Relaxed structures from a DFT study of an N dangling bond (backed by three Ga) near the interface of Si3N4 on the polar faces of GaN

They can include metastable forms and reference structures, such as a clean host or a free molecule. Learned potentials proposed many of the starting structures, and made any amorphous part.

A periodic cell (Ga75H20N146Si50, charge -1), relaxed in r2SCAN:
291
Lattice="11.4786 0 0 -0.4415 11.4701 0 -0.2932 -0.2245 23.9293" pbc="T T T"
N 10.16 1.25 0.497
N 0.032 6.631 0.543
N 9.178 4.405 0.7
N 7.471 10.409 0.65
N 6.995 1.986 0.825
N 3.829 2.726 0.848
N 0.764 3.576 0.845
N 6.128 4.984 0.77
N 2.165 8.865 0.831
N 10.554 9.639 0.781
N 4.276 11.106 0.805
N 1.684 0.448 0.86
N 3.061 5.79 0.874
N 8.316 7.35 0.942
N 5.263 8.091 0.875
Ga 6.583 0.234 1.307
Ga 8.736 2.511 1.254
Ga 10.135 7.843 1.339
Ga 9.213 10.966 1.278
Ga 0.403 1.693 1.377
Ga 5.684 3.174 1.409
Ga 10.945 4.881 1.417
Ga 4.762 6.277 1.404
Ga 1.78 7.038 1.358
Ga 7.026 8.687 1.436
Ga 0.845 10.194 1.389
Ga 3.374 0.917 1.469
Ga 2.581 4.099 1.465
Ga 7.841 5.573 1.456
Ga 3.919 9.344 1.488
N 6.551 0.182 3.317
N 8.799 2.516 3.276
N 10.966 4.841 3.343
N 10.113 7.857 3.308
N 9.214 10.94 3.268
N 3.475 0.96 3.418
N 0.358 1.751 3.352
N 5.649 3.267 3.373
N 2.569 4.014 3.412
N 7.872 5.557 3.383
N 4.82 6.326 3.38
N 1.692 7.099 3.35
N 7.006 8.645 3.378
N 3.907 9.368 3.408
N 0.817 10.133 3.365
Ga 7.01 1.983 3.911
Ga 1.685 0.458 3.99
Ga 10.087 1.24 3.977
Ga 3.899 2.746 4.029
Ga 0.802 3.522 4
Ga 9.207 4.277 3.98
Ga 6.103 5.035 4.014
Ga 3.028 5.82 3.974
Ga -0.053 6.611 4.012
Ga 8.341 7.359 3.973
Ga 5.248 8.099 4.021
Ga 2.123 8.869 4.017
Ga 10.528 9.656 3.96
Ga 7.455 10.434 3.975
Ga 4.365 11.165 4.017
N 10.092 1.228 5.948
N 7.004 1.987 5.905
N 9.214 4.284 5.935
N 3.022 5.815 5.945
N 8.338 7.358 5.93
N 10.527 9.657 5.927
N 7.454 10.421 5.937
N 1.688 0.464 5.965
N 3.9 2.752 5.981
N 0.808 3.52 5.958
N 6.114 5.039 5.959
N -0.067 6.591 5.963
N 5.234 8.105 5.967
N 2.131 8.883 5.968
N 4.35 11.168 5.975
Ga 7.883 5.567 6.549
Ga 6.562 0.215 6.584
Ga 3.451 0.97 6.61
Ga 0.377 1.739 6.618
Ga 8.757 2.497 6.569
Ga 5.677 3.247 6.579
Ga 2.577 4.034 6.598
Ga 10.977 4.797 6.59
Ga 4.786 6.312 6.587
Ga 1.712 7.094 6.591
Ga 10.096 7.887 6.586
Ga 7.005 8.635 6.563
Ga 3.901 9.38 6.592
Ga 0.807 10.157 6.614
Ga 9.213 10.918 6.599
N 8.755 2.504 8.529
N 5.668 3.244 8.537
N 10.991 4.799 8.544
N 7.878 5.576 8.493
N 4.787 6.298 8.54
N 1.716 7.096 8.535
N 10.105 7.912 8.542
N 6.996 8.636 8.511
N 3.893 9.365 8.539
N 6.547 0.201 8.551
N 3.447 0.972 8.571
N 0.386 1.736 8.595
N 2.576 4.027 8.56
N 0.814 10.154 8.588
N 9.212 10.916 8.564
Ga 9.201 4.308 9.122
Ga -0.057 6.61 9.136
Ga 8.332 7.363 9.117
Ga 5.233 8.091 9.136
Ga 10.082 1.235 9.19
Ga 6.991 1.985 9.184
Ga 3.898 2.757 9.212
Ga 0.832 3.522 9.241
Ga 6.127 5.026 9.151
Ga 3.014 5.809 9.199
Ga 2.135 8.867 9.219
Ga 7.441 10.405 9.184
Ga 4.319 11.147 9.172
Ga 1.705 0.449 9.276
Ga 10.543 9.686 9.28
N 9.195 4.348 11.049
N 8.342 7.384 11.033
N 10.059 1.249 11.132
N 6.139 4.992 11.106
N 3.004 5.81 11.147
N -0.062 6.643 11.058
N 5.244 8.054 11.073
N 4.277 11.099 11.11
N 6.99 1.967 11.154
N 3.893 2.763 11.169
N 0.825 3.535 11.24
N 2.145 8.839 11.178
N 7.426 10.4 11.155
N 1.712 0.432 11.257
N 10.551 9.748 11.316
Ga 6.473 0.162 11.722
Ga 8.771 2.571 11.697
Ga 10.957 4.876 11.656
Ga 7.869 5.631 11.718
Ga 4.796 6.259 11.711
Ga 10.088 7.904 11.737
Ga 6.996 8.592 11.706
Ga 0.349 1.716 11.85
Ga 5.664 3.223 11.777
Ga 1.672 7.058 11.822
Ga 3.931 9.289 11.755
Ga 3.483 0.968 11.863
Ga 2.602 4.059 11.93
Ga 9.123 11.006 11.871
Ga 0.928 10.11 12.014
H 3.722 1.108 13.438
H 0.208 1.521 13.387
N 8.944 2.953 13.549
N 6.105 0.002 13.555
N 10.79 5.206 13.589
N 8.08 5.782 13.635
N 5.013 6.108 13.607
N 9.992 7.825 13.634
N 6.981 8.286 13.594
N 1.396 7.13 13.744
N 4.057 8.685 13.746
N 2.947 4.283 13.805
N 9.026 -0.01 13.935
N 5.577 3.134 13.869
H -0.018 4.54 14.009
N 1.562 9.814 13.963
H 6.549 3.386 14.087
Si 9.147 4.576 14.085
H 4.258 9.621 14.133
Si 8.396 7.427 14.162
Si 5.495 7.616 14.209
Si -0.224 6.843 14.278
Si 4.553 4.653 14.364
H 0.45 2.659 14.461
Si 2.382 8.336 14.491
H 9.326 10.964 14.486
Si 5.61 1.329 14.596
Si 6.96 11.165 14.632
Si 8.839 1.713 14.712
N 0.549 3.404 15.154
N 7.264 1.372 15.287
Si 2.172 3.911 15.278
Si 0.889 10.591 15.262
N 1.519 0.799 15.509
N 9.199 4.325 15.75
N 10.664 10.637 15.685
N 3.364 2.737 15.849
N 4.659 0.458 15.91
N 10.102 1.835 15.904
N 5.693 7.653 15.917
N 8.463 7.862 15.867
N 6.587 10.17 15.941
N -0.397 6.796 16.026
N 4.703 4.83 16.092
Si 10.613 3.46 16.18
N 2.804 8.039 16.174
Si -0.105 0.798 16.288
Si 3.02 1.175 16.283
H 9.034 5.112 16.365
N 1.944 5.257 16.412
Si 7.038 8.588 16.483
Si 9.794 7.59 16.921
Si 4.374 7.924 16.918
N 1.279 10.015 16.899
Si 5.276 10.862 16.946
Si 4.537 3.336 16.989
H 6.425 2.055 17.089
Si 3.442 5.391 17.216
Si 0.487 5.757 17.172
Si -0.372 10.192 17.314
N 4.239 9.576 17.536
N 11.063 4.215 17.617
Si 2.505 9.163 17.616
N 5.689 2.353 17.732
H 6.808 6.027 17.825
N 2.596 1.35 17.929
N -0.144 0.316 18.003
N 10.285 8.922 17.967
N 9.386 6.441 18.11
N 4.057 6.694 18.112
N 6.842 0.107 18.202
N 3.495 3.994 18.201
N 7.086 8.747 18.188
H 2.074 0.601 18.358
H 8.743 2.136 18.624
N 0.579 6.755 18.605
Si 7.906 5.99 18.802
Si 2.678 2.725 18.948
Si 7.313 10.331 18.978
N 9.638 2.208 19.101
Si 10.045 3.893 19.056
Si 5.906 1.262 19.18
N 8.343 4.42 19.334
N 2.087 8.849 19.338
Si 10.367 0.696 19.416
Si 10.541 6.528 19.41
N 8.958 10.695 19.519
Si 10.075 9.305 19.676
Si 4.276 6.275 19.848
Si 6.487 8.128 19.793
Si 1.596 7.267 19.947
N 4.983 -0.065 19.993
N 1.301 3.036 19.96
N 3.81 2.286 20.135
N 10.918 4.977 20.081
N 5.416 4.883 20.176
N 2.549 5.854 20.271
N 7.473 6.82 20.261
N 4.872 7.886 20.317
N 6.404 2.469 20.378
Si 7.107 4.037 20.444
N 9.843 7.785 20.364
N 6.611 9.722 20.397
N 2.129 0.323 20.494
Si 1.12 4.655 20.613
N -0.047 9.892 20.613
Si 1.705 10.066 20.59
Si 3.763 0.721 20.818
Si 4.897 3.349 20.77
Si 4.864 9.748 20.858
Si 1.121 1.606 21.045
N 10.987 0.966 21.117
H -0.398 10.722 21.113
H 8.71 -0.177 21.227
Si 8.634 7.321 21.518
H 0.144 8.226 21.524
N 0.681 7.359 21.558
N 3.1 9.884 21.682
N 8.612 0.017 22.226
N 7.36 4.297 22.184
N 0.772 4.823 22.325
N 4.513 3.625 22.427
N 9.549 5.982 22.365
N 4.041 0.928 22.497
N 1.664 2.299 22.539
N 8.051 8.539 22.491
N 5.441 10.087 22.508
Si 9.813 1.212 22.576
N 10.122 3.009 22.553
H 5.481 6.11 22.567
Si -0.176 6.223 22.647
Si 7.199 10.009 22.727
Si 8.967 4.369 22.848
Si 5.784 4.717 22.947
Si 0.372 3.346 23.047
Si 3.972 10.804 22.982
Si 3.414 2.403 23.054
H 1.929 8.643 23.738
H 10.214 9.398 23.688
H 7.988 7.33 23.85
H 4.968 7.925 23.783

A periodic cell (Ga75H20N146Si50, net moment 1 μB), relaxed in HSE06:
291
Lattice="11.4786 0 0 -0.4415 11.4701 0 -0.2932 -0.2245 23.9293" pbc="T T T"
N 10.179 1.241 0.447
N 0.033 6.629 0.536
N 9.187 4.402 0.684
N 6.999 1.98 0.792
N 3.839 2.717 0.837
N 0.766 3.57 0.833
N 6.132 4.983 0.758
N 2.172 8.857 0.832
N 10.559 9.632 0.776
N 4.292 11.092 0.78
N 1.691 0.435 0.859
N 3.058 5.779 0.878
N 8.317 7.344 0.917
N 5.26 8.078 0.874
N 7.451 10.418 1.016
Ga 8.745 2.501 1.249
Ga 10.14 7.84 1.345
Ga 9.264 10.979 1.284
Ga 6.533 0.271 1.374
Ga 0.415 1.688 1.363
Ga 5.692 3.176 1.402
Ga 10.954 4.877 1.413
Ga 4.756 6.263 1.41
Ga 1.783 7.031 1.363
Ga 0.853 10.183 1.392
Ga 3.377 0.908 1.459
Ga 2.585 4.088 1.464
Ga 7.847 5.557 1.454
Ga 7.006 8.62 1.482
Ga 3.922 9.336 1.49
N 0.361 1.745 3.338
N 8.802 2.506 3.263
N 10.97 4.833 3.334
N 1.694 7.09 3.35
N 10.111 7.847 3.306
N 9.228 10.938 3.278
N 6.542 0.19 3.355
N 3.48 0.95 3.406
N 5.657 3.26 3.362
N 2.573 4.003 3.407
N 7.878 5.548 3.373
N 4.82 6.316 3.379
N 7.006 8.616 3.411
N 3.913 9.363 3.406
N 0.821 10.123 3.363
Ga 7.016 1.989 3.936
Ga 1.687 0.452 3.986
Ga 10.095 1.238 3.983
Ga 3.905 2.736 4.026
Ga 0.806 3.513 3.998
Ga 9.214 4.269 3.977
Ga 6.106 5.029 4.015
Ga 3.028 5.808 3.976
Ga -0.05 6.601 4.014
Ga 8.35 7.34 3.995
Ga 5.241 8.085 4.039
Ga 2.127 8.861 4.02
Ga 10.535 9.645 3.969
Ga 7.46 10.423 3.977
Ga 4.355 11.157 4.038
N 10.095 1.222 5.947
N 7.009 1.983 5.914
N 9.217 4.275 5.929
N 3.025 5.806 5.943
N 8.343 7.346 5.941
N 10.53 9.647 5.929
N 7.457 10.412 5.936
N 1.691 0.457 5.958
N 3.905 2.743 5.975
N 0.811 3.512 5.952
N 6.118 5.031 5.956
N -0.065 6.583 5.96
N 5.234 8.096 5.976
N 2.134 8.874 5.967
N 4.35 11.159 5.985
Ga 6.565 0.206 6.588
Ga 3.452 0.963 6.614
Ga 0.382 1.731 6.618
Ga 8.763 2.491 6.576
Ga 5.678 3.241 6.584
Ga 2.58 4.025 6.597
Ga 10.981 4.789 6.589
Ga 7.886 5.555 6.556
Ga 4.787 6.301 6.592
Ga 1.715 7.085 6.591
Ga 10.102 7.877 6.594
Ga 7.007 8.626 6.568
Ga 3.901 9.371 6.602
Ga 0.811 10.15 6.615
Ga 9.216 10.91 6.6
N 8.759 2.497 8.531
N 5.67 3.236 8.538
N 10.993 4.791 8.541
N 7.881 5.566 8.495
N 4.79 6.289 8.541
N 1.718 7.087 8.534
N 10.108 7.903 8.545
N 6.998 8.628 8.514
N 3.896 9.356 8.544
N 6.551 0.193 8.551
N 3.45 0.964 8.571
N 0.39 1.728 8.591
N 2.58 4.019 8.555
N 0.817 10.146 8.586
N 9.214 10.908 8.563
Ga 9.205 4.3 9.125
Ga -0.054 6.602 9.137
Ga 8.335 7.354 9.119
Ga 5.236 8.082 9.138
Ga 10.087 1.227 9.188
Ga 6.995 1.977 9.184
Ga 3.9 2.749 9.211
Ga 0.835 3.515 9.237
Ga 6.13 5.017 9.154
Ga 3.016 5.8 9.198
Ga 2.136 8.859 9.217
Ga 7.444 10.397 9.185
Ga 4.323 11.14 9.173
Ga 1.709 0.441 9.274
Ga 10.546 9.678 9.279
N 8.344 7.376 11.035
N 10.063 1.242 11.13
N 9.199 4.339 11.051
N 6.142 4.982 11.107
N 3.007 5.804 11.146
N -0.061 6.635 11.059
N 5.247 8.044 11.076
N 4.283 11.089 11.11
N 6.993 1.96 11.153
N 3.897 2.756 11.167
N 0.83 3.53 11.233
N 2.146 8.832 11.177
N 7.429 10.393 11.157
N 1.717 0.425 11.254
N 10.553 9.74 11.315
Ga 6.477 0.156 11.72
Ga 8.774 2.563 11.696
Ga 10.961 4.867 11.652
Ga 7.872 5.622 11.716
Ga 4.8 6.249 11.71
Ga 10.089 7.895 11.736
Ga 6.998 8.584 11.707
Ga 3.932 9.278 11.747
Ga 0.355 1.712 11.841
Ga 5.667 3.215 11.773
Ga 1.673 7.052 11.818
Ga 3.49 0.96 11.856
Ga 2.607 4.052 11.922
Ga 9.128 11 11.86
Ga 0.929 10.104 12.004
H 3.734 1.106 13.439
H 0.215 1.519 13.385
N 8.945 2.948 13.55
N 6.11 0.01 13.556
N 10.796 5.196 13.587
N 8.085 5.771 13.633
N 5.018 6.091 13.608
N 9.989 7.813 13.635
N 6.98 8.274 13.598
N 1.394 7.13 13.742
N 4.055 8.671 13.745
N 2.95 4.275 13.802
N 9.025 -0.004 13.941
N 5.576 3.124 13.874
H -0.016 4.533 14.009
N 1.562 9.811 13.962
H 6.546 3.377 14.091
Si 9.155 4.569 14.079
H 4.261 9.605 14.128
Si 8.395 7.412 14.159
Si 5.494 7.602 14.202
Si -0.225 6.833 14.268
Si 4.552 4.639 14.364
H 0.457 2.654 14.467
Si 2.379 8.335 14.484
H 9.323 10.973 14.489
Si 5.613 1.334 14.593
Si 6.962 11.176 14.631
Si 8.842 1.714 14.715
N 0.557 3.398 15.159
N 7.264 1.372 15.294
Si 2.178 3.909 15.275
Si 0.895 10.592 15.259
N 1.524 0.798 15.514
N 9.208 4.32 15.744
N 10.672 10.644 15.683
N 4.663 0.465 15.91
N 10.107 1.835 15.908
N 3.367 2.738 15.85
N 5.693 7.649 15.914
N 8.461 7.854 15.869
N 6.591 10.174 15.941
N -0.397 6.782 16.018
N 4.7 4.826 16.095
Si 10.617 3.458 16.173
N 2.804 8.039 16.174
Si -0.097 0.8 16.286
Si 3.024 1.175 16.282
H 9.043 5.105 16.358
N 1.946 5.252 16.409
Si 7.034 8.589 16.461
Si 9.801 7.578 16.906
Si 4.374 7.927 16.906
N 1.284 10.02 16.898
Si 5.274 10.864 16.931
Si 4.531 3.335 16.989
H 6.411 2.043 17.079
Si 3.442 5.389 17.21
Si 0.488 5.748 17.159
Si -0.367 10.193 17.304
N 4.241 9.576 17.527
N 11.065 4.211 17.615
Si 2.509 9.161 17.601
N 5.681 2.346 17.728
N 2.59 1.35 17.927
H 6.806 6.054 17.855
N 10.297 8.911 17.945
N -0.146 0.31 18.008
N 9.397 6.431 18.102
N 4.061 6.696 18.106
N 6.839 0.112 18.199
N 3.497 3.998 18.208
N 7.073 8.772 18.18
H 2.039 0.611 18.335
N 0.597 6.746 18.591
H 8.738 2.14 18.685
Si 7.926 5.992 18.809
Si 2.678 2.72 18.942
Si 7.357 10.359 18.925
N 9.651 2.207 19.124
Si 10.059 3.889 19.052
Si 5.892 1.272 19.167
N 8.354 4.425 19.343
N 2.107 8.843 19.334
Si 10.363 0.681 19.424
Si 10.564 6.514 19.387
N 8.976 10.674 19.51
Si 10.101 9.296 19.645
Si 6.502 8.124 19.747
Si 4.275 6.273 19.827
Si 1.602 7.261 19.936
N 4.98 -0.083 19.974
N 1.31 3.025 19.972
N 3.831 2.276 20.112
N 10.932 4.974 20.078
N 5.425 4.897 20.18
N 2.562 5.856 20.27
N 7.495 6.85 20.265
N 9.884 7.775 20.331
N 4.891 7.918 20.284
N 6.401 2.475 20.372
Si 7.111 4.041 20.441
N 6.652 9.741 20.375
N 2.136 0.315 20.503
Si 1.128 4.654 20.612
N -0.03 9.885 20.591
Si 1.714 10.058 20.575
Si 3.77 0.72 20.805
Si 4.898 3.356 20.759
Si 4.783 9.729 20.822
N 10.988 0.93 21.142
Si 1.129 1.596 21.055
H -0.385 10.7 21.105
N 0.692 7.355 21.546
Si 8.686 7.358 21.487
H 0.148 8.215 21.498
N 3.125 9.879 21.675
Si 7.227 10.059 22.03
N 8.368 0.249 22.211
N 7.363 4.299 22.177
N 0.775 4.823 22.32
N 4.514 3.625 22.414
N 9.548 6.013 22.362
N 8.178 8.7 22.376
N 5.501 10.123 22.44
N 4.064 0.93 22.48
Si 9.809 1.246 22.515
N 1.673 2.296 22.54
N 10.12 3.024 22.525
H 7.576 0.804 22.553
H 5.483 6.11 22.558
Si -0.166 6.226 22.642
Si 8.97 4.386 22.839
Si 5.785 4.715 22.937
Si 3.423 2.4 23.047
Si 0.378 3.347 23.041
Si 4.025 10.817 22.963
H 1.933 8.633 23.742
H 10.208 9.385 23.687
H 7.988 7.268 23.835
H 4.982 7.906 23.786

A periodic cell (Ga75H20N146Si50, charge -1), relaxed in HSE06:
291
Lattice="11.4786 0 0 -0.4415 11.4701 0 -0.2932 -0.2245 23.9293" pbc="T T T"
N 10.161 1.25 0.496
N 0.029 6.632 0.537
N 7.47 10.408 0.649
N 9.179 4.406 0.696
N 6.997 1.985 0.846
N 3.83 2.726 0.845
N 0.765 3.576 0.841
N 6.128 4.985 0.766
N 2.165 8.866 0.838
N 10.555 9.64 0.788
N 4.277 11.103 0.799
N 1.685 0.448 0.88
N 3.059 5.79 0.895
N 8.319 7.351 0.943
N 5.264 8.091 0.881
Ga 6.583 0.231 1.309
Ga 8.739 2.511 1.255
Ga 10.135 7.844 1.342
Ga 9.212 10.965 1.278
Ga 0.403 1.696 1.378
Ga 5.684 3.176 1.408
Ga 10.947 4.881 1.411
Ga 4.763 6.277 1.407
Ga 1.777 7.039 1.36
Ga 7.027 8.685 1.436
Ga 0.844 10.194 1.398
Ga 3.378 0.917 1.467
Ga 2.58 4.096 1.466
Ga 7.842 5.573 1.453
Ga 3.92 9.344 1.491
N 6.551 0.179 3.319
N 8.802 2.516 3.278
N 10.966 4.841 3.339
N 10.113 7.856 3.311
N 9.213 10.94 3.269
N 3.478 0.959 3.418
N 0.357 1.752 3.353
N 5.649 3.268 3.374
N 2.568 4.012 3.414
N 7.873 5.556 3.38
N 4.821 6.326 3.383
N 1.69 7.099 3.353
N 7.007 8.644 3.38
N 3.907 9.368 3.411
N 0.816 10.132 3.372
Ga 7.011 1.983 3.906
Ga 1.686 0.46 3.987
Ga 10.087 1.239 3.978
Ga 3.9 2.745 4.029
Ga 0.801 3.522 4
Ga 9.208 4.278 3.979
Ga 6.104 5.035 4.014
Ga 3.028 5.819 3.97
Ga -0.053 6.609 4.013
Ga 8.341 7.357 3.973
Ga 5.249 8.099 4.022
Ga 2.124 8.868 4.019
Ga 10.527 9.655 3.962
Ga 7.455 10.433 3.977
Ga 4.365 11.165 4.019
N 10.092 1.226 5.949
N 7.005 1.985 5.904
N 9.214 4.283 5.935
N 3.022 5.814 5.944
N 8.337 7.357 5.932
N 10.526 9.656 5.929
N 7.454 10.419 5.939
N 1.688 0.463 5.964
N 3.901 2.751 5.982
N 0.808 3.52 5.958
N 6.115 5.038 5.96
N -0.067 6.59 5.964
N 5.235 8.104 5.969
N 2.131 8.881 5.971
N 4.351 11.166 5.977
Ga 6.562 0.214 6.583
Ga 3.452 0.968 6.609
Ga 0.378 1.738 6.616
Ga 8.756 2.496 6.567
Ga 5.678 3.245 6.577
Ga 2.578 4.033 6.596
Ga 10.977 4.796 6.59
Ga 7.883 5.566 6.55
Ga 4.786 6.31 6.586
Ga 1.712 7.092 6.59
Ga 10.096 7.885 6.586
Ga 7.005 8.633 6.564
Ga 3.902 9.379 6.593
Ga 0.807 10.156 6.613
Ga 9.212 10.917 6.6
N 8.755 2.502 8.528
N 5.668 3.242 8.536
N 10.99 4.797 8.544
N 7.878 5.574 8.494
N 4.787 6.296 8.54
N 1.715 7.093 8.536
N 10.105 7.91 8.543
N 6.995 8.634 8.513
N 3.893 9.362 8.54
N 6.549 0.2 8.551
N 3.448 0.969 8.57
N 0.386 1.735 8.593
N 2.577 4.026 8.558
N 0.813 10.151 8.587
N 9.211 10.914 8.566
Ga 9.201 4.306 9.122
Ga -0.057 6.608 9.137
Ga 8.332 7.361 9.118
Ga 5.233 8.088 9.136
Ga 10.083 1.234 9.187
Ga 6.991 1.984 9.182
Ga 3.898 2.755 9.209
Ga 0.833 3.521 9.237
Ga 6.127 5.024 9.151
Ga 3.014 5.807 9.199
Ga 2.135 8.865 9.216
Ga 7.441 10.403 9.186
Ga 4.321 11.145 9.172
Ga 1.706 0.446 9.272
Ga 10.543 9.683 9.279
N 9.196 4.345 11.049
N 8.341 7.381 11.034
N 10.059 1.247 11.13
N 6.139 4.988 11.106
N 3.004 5.809 11.148
N -0.064 6.641 11.059
N 5.244 8.049 11.075
N 4.281 11.094 11.11
N 6.99 1.966 11.152
N 3.894 2.761 11.167
N 0.827 3.535 11.235
N 2.144 8.837 11.177
N 7.425 10.398 11.158
N 1.712 0.428 11.251
N 10.55 9.745 11.316
Ga 6.474 0.163 11.724
Ga 8.771 2.569 11.696
Ga 10.958 4.873 11.654
Ga 7.869 5.627 11.718
Ga 4.797 6.255 11.714
Ga 10.086 7.9 11.738
Ga 6.995 8.588 11.708
Ga 0.352 1.715 11.84
Ga 5.663 3.22 11.776
Ga 1.67 7.058 11.822
Ga 3.93 9.283 11.752
Ga 3.484 0.964 11.857
Ga 2.604 4.058 11.927
Ga 9.124 11.005 11.865
Ga 0.927 10.108 12.009
H 3.707 1.102 13.436
H 0.215 1.522 13.383
N 8.944 2.951 13.548
N 6.111 0.021 13.56
N 10.794 5.201 13.59
N 8.084 5.775 13.633
N 5.016 6.097 13.61
N 9.986 7.816 13.634
N 6.977 8.275 13.596
N 1.389 7.134 13.744
N 4.053 8.676 13.745
N 2.944 4.285 13.806
N 9.025 -0.002 13.942
N 5.573 3.128 13.876
H -0.019 4.538 14.013
N 1.559 9.814 13.963
H 6.542 3.384 14.092
Si 9.153 4.573 14.08
H 4.258 9.608 14.134
Si 8.393 7.418 14.164
Si 5.492 7.607 14.209
Si -0.229 6.84 14.277
Si 4.548 4.646 14.369
H 0.46 2.655 14.474
Si 2.378 8.337 14.491
H 9.323 10.976 14.493
Si 5.619 1.34 14.606
Si 6.96 11.177 14.638
Si 8.845 1.717 14.716
N 0.555 3.405 15.16
N 7.27 1.377 15.297
Si 2.175 3.919 15.284
Si 0.893 10.592 15.264
N 1.524 0.799 15.514
N 9.204 4.321 15.744
N 10.671 10.644 15.685
N 3.364 2.744 15.848
N 4.664 0.471 15.911
N 10.112 1.838 15.903
N 5.691 7.654 15.916
N 8.459 7.859 15.868
N 6.585 10.174 15.941
N -0.404 6.793 16.024
N 4.693 4.831 16.097
Si 10.617 3.463 16.178
N 2.803 8.041 16.174
Si -0.096 0.8 16.288
Si 3.024 1.181 16.284
H 9.036 5.103 16.361
N 1.938 5.259 16.419
Si 7.034 8.591 16.479
Si 9.791 7.588 16.92
Si 4.375 7.929 16.916
N 1.278 10.015 16.897
Si 5.277 10.868 16.945
Si 4.53 3.338 16.994
H 6.41 2.044 17.092
Si 3.436 5.394 17.22
Si 0.476 5.758 17.172
Si -0.371 10.194 17.312
N 4.235 9.581 17.526
N 11.058 4.222 17.616
Si 2.505 9.162 17.609
N 5.676 2.347 17.733
H 6.809 6.033 17.829
N 2.593 1.359 17.927
N -0.142 0.316 18.002
N 10.283 8.922 17.96
N 9.389 6.441 18.112
N 4.053 6.699 18.111
N 6.83 0.11 18.203
N 3.496 3.999 18.208
N 7.081 8.754 18.186
H 2.073 0.61 18.354
N 0.575 6.759 18.601
H 8.74 2.145 18.653
Si 7.91 5.996 18.805
Si 2.682 2.726 18.952
Si 7.307 10.337 18.976
N 9.649 2.216 19.099
Si 10.047 3.902 19.054
Si 5.892 1.27 19.182
N 8.346 4.426 19.338
N 2.09 8.848 19.331
Si 10.371 0.7 19.415
Si 10.542 6.535 19.413
N 8.957 10.701 19.512
Si 10.072 9.31 19.665
Si 4.275 6.281 19.844
Si 6.487 8.132 19.789
Si 1.593 7.268 19.937
N 4.988 -0.065 19.996
N 1.309 3.042 19.965
N 3.819 2.278 20.132
N 10.923 4.983 20.08
N 5.414 4.889 20.185
N 2.548 5.859 20.266
N 7.472 6.823 20.261
N 4.873 7.892 20.31
N 6.403 2.481 20.37
Si 7.103 4.052 20.443
N 9.837 7.794 20.362
N 6.614 9.723 20.397
N 2.128 0.326 20.488
Si 1.123 4.663 20.611
N -0.043 9.896 20.594
Si 1.708 10.068 20.576
Si 3.762 0.712 20.821
Si 4.899 3.349 20.77
Si 4.866 9.754 20.854
Si 1.125 1.612 21.043
N 10.991 0.966 21.119
H -0.391 10.722 21.097
H 8.735 -0.196 21.231
Si 8.63 7.324 21.515
N 0.67 7.355 21.539
H 0.128 8.217 21.497
N 3.107 9.899 21.667
N 8.626 0.007 22.226
N 7.359 4.3 22.182
N 0.771 4.823 22.323
N 4.514 3.62 22.425
N 9.546 5.982 22.359
N 4.036 0.927 22.498
N 1.665 2.301 22.538
N 8.045 8.534 22.494
N 5.443 10.088 22.503
Si 9.819 1.209 22.577
N 10.122 3.007 22.555
H 5.471 6.107 22.566
Si -0.182 6.22 22.637
Si 7.201 10.007 22.725
Si 8.967 4.369 22.846
Si 5.783 4.714 22.942
Si 0.37 3.347 23.044
Si 3.977 10.806 22.978
Si 3.413 2.403 23.051
H 1.925 8.648 23.747
H 10.217 9.399 23.698
H 4.97 7.924 23.791
H 7.992 7.332 23.853
